Relaxed structures: Fm-3m LiBr(100) on P21/c La2SiO5(10-1)

10 cells of LiBr(100) on 2 of La2SiO5(10-1), with [011] along [010]; the film is strained by +0.6% and −2.5% in the plane and +0.8% along its normal. The learned potential PET-MAD placed the film on the substrate, for up to three pairs of terminations. DFT then relaxed up to 6 Å on each side of the interface, with the rest of the substrate held and the rest of the film rigid, and the same atoms of each slab alone.

The interface (70 Br, 48 La, 70 Li, 120 O and 24 Si atoms), relaxed in r2SCAN+rVV10:
332
Lattice="7.5015 0 0 0 19.363 0 0 0 50.4" pbc="T T F"
O 0.63 5.784 6.608
O 0.63 15.466 6.608
O 3.933 2.327 6.883
O 3.933 12.009 6.883
O 2.765 9.475 7.035
O 2.765 19.157 7.035
O 5.666 4.455 7.16
O 5.666 14.136 7.16
O 6.577 9.468 7.262
O 6.577 19.149 7.262
La 2.704 4.431 7.449
La 2.704 14.112 7.449
La 0.912 8.067 7.529
La 0.912 17.749 7.529
Si 6.987 5.23 7.649
Si 6.987 14.911 7.649
Si 3.107 1.221 7.742
Si 3.107 10.903 7.742
La 6.189 2.09 7.925
La 4.736 8.185 7.943
La 6.189 11.771 7.925
La 4.736 17.867 7.943
O 2.886 6.65 8.229
O 2.886 16.331 8.229
O 1.835 1.996 8.344
O 1.835 11.678 8.344
O 6.573 6.587 8.5
O 6.573 16.269 8.5
O 0.354 4.16 8.555
O 0.354 13.842 8.555
O 4.261 0.769 8.861
O 4.261 10.451 8.861
O 3.221 4.271 9.73
O 3.221 13.953 9.73
O 7.186 0.875 10.03
O 0.989 8.155 10.029
O 7.186 10.556 10.03
O 0.989 17.836 10.029
O 5.615 2.994 10.196
O 5.615 12.675 10.196
O 4.704 7.979 10.286
O 4.704 17.66 10.286
La 1.105 2.954 10.541
La 1.105 12.635 10.541
La 2.807 6.578 10.673
La 2.807 16.26 10.673
Si 4.332 3.73 10.822
Si 4.332 13.412 10.822
Si 0.565 9.488 10.894
Si 0.565 19.169 10.894
La 6.574 6.623 11.032
La 6.574 16.304 11.032
La 4.902 0.577 11.164
La 4.902 10.259 11.164
O 0.968 5.253 11.439
O 0.968 14.934 11.439
O 1.84 0.545 11.524
O 1.84 10.227 11.524
O 3.47 2.673 11.724
O 4.744 5.077 11.654
O 3.47 12.355 11.724
O 4.744 14.759 11.654
O 6.971 8.917 11.983
O 6.971 18.598 11.983
O 0.531 2.815 12.92
O 0.531 12.496 12.92
O 2.757 6.654 13.249
O 4.032 9.059 13.179
O 2.757 16.336 13.249
O 4.032 18.74 13.179
O 5.646 1.493 13.384
O 5.646 11.175 13.384
O 6.553 6.493 13.466
O 6.553 16.174 13.466
La 2.596 1.499 13.754
La 2.596 11.18 13.754
La 0.935 5.102 13.867
La 0.935 14.784 13.867
Si 6.917 2.261 14
Si 6.917 11.942 14
Si 3.166 8.004 14.087
Si 3.166 17.686 14.087
La 4.686 5.163 14.22
La 4.686 14.844 14.22
La 6.347 8.767 14.333
La 6.347 18.448 14.333
O 2.802 3.772 14.621
O 2.802 13.454 14.621
O 1.895 8.772 14.703
O 1.895 18.454 14.703
O 6.508 3.611 14.839
O 6.508 13.292 14.839
O 0.281 1.207 14.908
O 0.281 10.888 14.908
O 4.281 7.45 15.167
O 4.281 17.132 15.167
O 3.22 1.348 16.104
O 3.22 11.03 16.104
O 0.994 5.188 16.433
O 7.221 7.592 16.364
O 0.994 14.87 16.433
O 7.221 17.274 16.364
O 5.607 0.027 16.569
O 5.607 9.708 16.569
O 4.699 5.026 16.651
O 4.699 14.708 16.651
La 1.155 0.032 16.938
La 1.155 9.714 16.938
La 2.816 3.636 17.052
La 2.816 13.317 17.052
Si 4.335 0.795 17.185
Si 4.335 10.476 17.185
Si 0.585 6.538 17.271
Si 0.585 16.219 17.271
La 6.566 3.697 17.404
La 6.566 13.378 17.404
La 4.905 7.3 17.518
La 4.905 16.982 17.518
O 0.948 2.306 17.805
O 0.948 11.987 17.805
O 1.856 7.306 17.887
O 1.856 16.987 17.887
O 4.744 2.144 18.023
O 4.744 11.826 18.023
O 3.47 9.422 18.093
O 3.47 19.103 18.093
O 6.971 5.984 18.352
O 6.971 15.665 18.352
O 0.531 9.563 19.289
O 0.531 19.245 19.289
O 2.77 3.707 19.644
O 4.006 6.118 19.56
O 2.786 13.38 19.628
O 4.035 15.786 19.558
O 5.674 8.232 19.745
O 6.554 3.523 19.832
O 6.556 13.23 19.835
O 5.639 17.942 19.771
La 2.595 8.232 20.112
La 2.598 17.902 20.106
La 0.94 2.17 20.249
La 0.946 11.834 20.222
Si 6.935 8.99 20.384
Si 6.935 18.671 20.379
Si 3.164 5.062 20.479
Si 3.17 14.735 20.46
La 4.691 2.215 20.603
La 4.71 11.902 20.593
La 6.373 5.843 20.708
La 6.384 15.502 20.726
O 2.803 0.788 21.018
O 2.836 10.536 20.988
O 1.891 5.796 21.129
O 1.878 15.478 21.059
O 0.3 17.576 21.232
O 6.548 0.645 21.261
O 0.35 7.956 21.259
O 6.494 10.315 21.251
O 4.293 4.518 21.547
O 4.282 14.195 21.557
O 3.2 8.144 22.424
O 3.244 17.639 22.427
O 7.101 4.644 22.697
O 0.928 11.837 22.718
O 1.066 2.333 22.82
O 5.693 6.959 22.773
O 7.204 14.301 22.75
O 4.613 2.105 23.012
O 5.659 16.409 22.978
O 4.697 11.8 23.114
La 1.279 16.406 23.315
La 2.793 0.622 23.381
La 1.22 6.756 23.373
Si 4.37 7.559 23.441
La 2.788 10.352 23.379
Si 4.405 17.246 23.537
Si 0.442 3.606 23.648
Si 0.645 13.229 23.562
La 6.597 0.706 23.755
La 6.582 10.414 23.802
La 4.844 4.332 23.854
O 2.041 13.962 23.911
La 4.769 14.045 23.866
O 0.929 18.663 23.953
O 3.551 6.367 24.176
O 4.756 18.688 24.193
O 0.949 9.023 24.262
O 1.526 4.52 24.409
O 4.683 8.889 24.37
O 3.594 16.244 24.545
O 6.795 2.94 24.596
O 7.145 12.674 24.742
Br 6.424 6.322 26.121
Li 4.689 8.405 26.219
Li 1.076 8.982 26.178
Li 1.301 4.724 26.255
Li 3.772 16.457 26.384
Br 3.392 2.978 26.513
Br 2.668 11.184 26.48
Li 0.125 12.726 26.522
Br 5.628 14.638 26.933
Br 6.441 10.297 27.026
Br 6.441 18.635 27.15
Br 2.562 7.059 27.158
Br 1.875 14.869 27.195
Br 2.702 18.71 27.276
Li 5.031 4.764 27.534
Li 4.84 1.197 27.598
Br 6.885 2.999 27.645
Li 3.707 13.145 27.587
Li 0.77 0.942 27.686
Li 0.794 17.046 27.667
Li 2.568 7.079 29.753
Li 6.356 10.708 29.864
Br 4.542 5.044 29.996
Br 0.605 12.748 30.007
Br 4.338 12.741 30.003
Br 4.532 1.2 30.121
Br 0.726 8.914 30.118
Br 4.479 8.891 30.078
Li 2.422 14.719 30.117
Li 6.238 14.652 30.095
Br 4.416 16.608 30.1
Li 6.254 18.531 30.14
Li 2.711 18.568 30.116
Br 0.856 1.095 30.221
Li 6.549 3.18 30.156
Br 0.814 5.104 30.181
Li 2.547 10.744 30.228
Br 0.63 16.678 30.156
Li 2.606 3.211 30.29
Li 6.412 7.058 30.281
Li 0.723 1.161 32.86
Li 4.473 1.161 32.86
Br 2.598 3.098 32.86
Br 6.349 3.098 32.86
Li 0.723 5.034 32.86
Li 4.473 5.034 32.86
Br 2.598 6.97 32.86
Br 6.349 6.97 32.86
Li 0.723 8.907 32.86
Li 4.473 8.907 32.86
Br 2.598 10.843 32.86
Br 6.349 10.843 32.86
Li 0.723 12.779 32.86
Li 4.473 12.779 32.86
Br 2.598 14.716 32.86
Br 6.349 14.716 32.86
Li 0.723 16.652 32.86
Li 4.473 16.652 32.86
Br 2.598 18.588 32.86
Br 6.349 18.588 32.86
Br 0.723 1.161 35.603
Br 4.473 1.161 35.603
Li 2.598 3.098 35.603
Li 6.349 3.098 35.603
Br 0.723 5.034 35.603
Br 4.473 5.034 35.603
Li 2.598 6.97 35.603
Li 6.349 6.97 35.603
Br 0.723 8.907 35.603
Br 4.473 8.907 35.603
Li 2.598 10.843 35.603
Li 6.349 10.843 35.603
Br 0.723 12.779 35.603
Br 4.473 12.779 35.603
Li 2.598 14.716 35.603
Li 6.349 14.716 35.603
Br 0.723 16.652 35.603
Br 4.473 16.652 35.603
Li 2.598 18.588 35.603
Li 6.349 18.588 35.603
Li 0.723 1.161 38.346
Li 4.473 1.161 38.346
Br 2.598 3.098 38.346
Br 6.349 3.098 38.346
Li 0.723 5.034 38.346
Li 4.473 5.034 38.346
Br 2.598 6.97 38.346
Br 6.349 6.97 38.346
Li 0.723 8.907 38.346
Li 4.473 8.907 38.346
Br 2.598 10.843 38.346
Br 6.349 10.843 38.346
Li 0.723 12.779 38.346
Li 4.473 12.779 38.346
Br 2.598 14.716 38.346
Br 6.349 14.716 38.346
Li 0.723 16.652 38.346
Li 4.473 16.652 38.346
Br 2.598 18.588 38.346
Br 6.349 18.588 38.346
Br 0.725 1.158 41.044
Br 4.476 1.158 41.044
Br 0.725 5.03 41.044
Br 4.476 5.03 41.044
Br 0.725 8.903 41.044
Br 4.476 8.903 41.044
Br 0.725 12.775 41.044
Br 4.476 12.775 41.044
Br 0.725 16.648 41.044
Br 4.476 16.648 41.044
Li 2.609 3.103 41.129
Li 6.36 3.103 41.129
Li 2.609 6.976 41.129
Li 6.36 6.976 41.129
Li 2.609 10.848 41.129
Li 6.36 10.848 41.129
Li 2.609 14.721 41.129
Li 6.36 14.721 41.129
Li 2.609 18.594 41.129
Li 6.36 18.594 41.129
Li 0.724 1.162 43.613
Li 4.475 1.162 43.613
Li 0.724 5.035 43.613
Li 4.475 5.035 43.613
Li 0.724 8.907 43.613
Li 4.475 8.907 43.613
Li 0.724 12.78 43.613
Li 4.475 12.78 43.613
Li 0.724 16.653 43.613
Li 4.475 16.653 43.613
Br 2.599 3.093 43.855
Br 6.35 3.093 43.855
Br 2.599 6.966 43.855
Br 6.35 6.966 43.855
Br 2.599 10.838 43.855
Br 6.35 10.838 43.855
Br 2.599 14.711 43.855
Br 6.35 14.711 43.855
Br 2.599 18.584 43.855
Br 6.35 18.584 43.855

The strained slab of Fm-3m LiBr(100) alone (70 Br and 70 Li atoms), relaxed in r2SCAN+rVV10:
140
Lattice="7.5015 0 0 0 19.363 0 0 0 30.24" pbc="T T F"
Br 2.597 3.099 6.867
Br 6.348 3.099 6.867
Br 2.598 6.972 6.867
Br 6.348 6.971 6.868
Br 2.598 10.845 6.867
Br 6.351 10.844 6.868
Br 2.597 14.716 6.869
Br 6.347 14.717 6.868
Br 2.597 18.59 6.867
Br 6.348 18.588 6.869
Li 0.714 1.169 7.118
Li 4.47 1.159 7.119
Li 0.715 5.04 7.117
Li 4.465 5.032 7.117
Li 0.71 8.917 7.117
Li 4.459 8.906 7.117
Li 0.71 12.778 7.117
Li 4.46 12.788 7.118
Li 0.727 16.651 7.119
Li 4.472 16.655 7.119
Li 2.595 3.104 9.576
Li 6.349 3.108 9.586
Li 2.594 6.98 9.579
Li 6.347 6.976 9.572
Li 2.598 10.849 9.582
Li 6.345 10.853 9.579
Li 2.594 14.722 9.591
Li 6.348 14.727 9.576
Li 2.596 18.6 9.579
Li 6.344 18.595 9.579
Br 0.723 1.165 9.683
Br 4.473 1.166 9.684
Br 0.723 5.037 9.683
Br 4.474 5.038 9.682
Br 0.723 8.91 9.683
Br 4.474 8.911 9.682
Br 0.725 12.784 9.683
Br 4.474 12.783 9.683
Br 0.723 16.656 9.683
Br 4.475 16.656 9.683
Li 0.721 1.167 12.378
Li 4.471 1.167 12.378
Br 2.596 3.104 12.378
Br 6.347 3.104 12.378
Li 0.721 5.04 12.378
Li 4.471 5.04 12.378
Br 2.596 6.976 12.378
Br 6.347 6.976 12.378
Li 0.721 8.913 12.378
Li 4.471 8.913 12.378
Br 2.596 10.849 12.378
Br 6.347 10.849 12.378
Li 0.721 12.785 12.378
Li 4.471 12.785 12.378
Br 2.596 14.722 12.378
Br 6.347 14.722 12.378
Li 0.721 16.658 12.378
Li 4.471 16.658 12.378
Br 2.596 18.594 12.378
Br 6.347 18.594 12.378
Br 0.721 1.167 15.121
Br 4.471 1.167 15.121
Li 2.596 3.104 15.121
Li 6.347 3.104 15.121
Br 0.721 5.04 15.121
Br 4.471 5.04 15.121
Li 2.596 6.976 15.121
Li 6.347 6.976 15.121
Br 0.721 8.913 15.121
Br 4.471 8.913 15.121
Li 2.596 10.849 15.121
Li 6.347 10.849 15.121
Br 0.721 12.785 15.121
Br 4.471 12.785 15.121
Li 2.596 14.722 15.121
Li 6.347 14.722 15.121
Br 0.721 16.658 15.121
Br 4.471 16.658 15.121
Li 2.596 18.594 15.121
Li 6.347 18.594 15.121
Li 0.721 1.167 17.864
Li 4.471 1.167 17.864
Br 2.596 3.104 17.864
Br 6.347 3.104 17.864
Li 0.721 5.04 17.864
Li 4.471 5.04 17.864
Br 2.596 6.976 17.864
Br 6.347 6.976 17.864
Li 0.721 8.913 17.864
Li 4.471 8.913 17.864
Br 2.596 10.849 17.864
Br 6.347 10.849 17.864
Li 0.721 12.785 17.864
Li 4.471 12.785 17.864
Br 2.596 14.722 17.864
Br 6.347 14.722 17.864
Li 0.721 16.658 17.864
Li 4.471 16.658 17.864
Br 2.596 18.594 17.864
Br 6.347 18.594 17.864
Br 0.724 1.164 20.562
Br 4.474 1.164 20.562
Li 2.607 3.109 20.648
Li 6.358 3.109 20.648
Br 0.724 5.036 20.562
Br 4.474 5.036 20.562
Li 2.607 6.982 20.648
Li 6.358 6.982 20.648
Br 0.724 8.909 20.562
Br 4.474 8.909 20.562
Li 2.607 10.854 20.648
Li 6.358 10.854 20.648
Br 0.724 12.781 20.562
Br 4.474 12.781 20.562
Li 2.607 14.727 20.648
Li 6.358 14.727 20.648
Br 0.724 16.654 20.562
Br 4.474 16.654 20.562
Li 2.607 18.6 20.648
Li 6.358 18.6 20.648
Li 0.722 1.168 23.131
Li 4.473 1.168 23.131
Li 0.722 5.041 23.131
Li 4.473 5.041 23.131
Li 0.722 8.913 23.131
Li 4.473 8.913 23.131
Li 0.722 12.786 23.131
Li 4.473 12.786 23.131
Li 0.722 16.659 23.131
Li 4.473 16.659 23.131
Br 2.598 3.099 23.373
Br 6.348 3.099 23.373
Br 2.598 6.972 23.373
Br 6.348 6.972 23.373
Br 2.598 10.844 23.373
Br 6.348 10.844 23.373
Br 2.598 14.717 23.373
Br 6.348 14.717 23.373
Br 2.598 18.59 23.373
Br 6.348 18.59 23.373
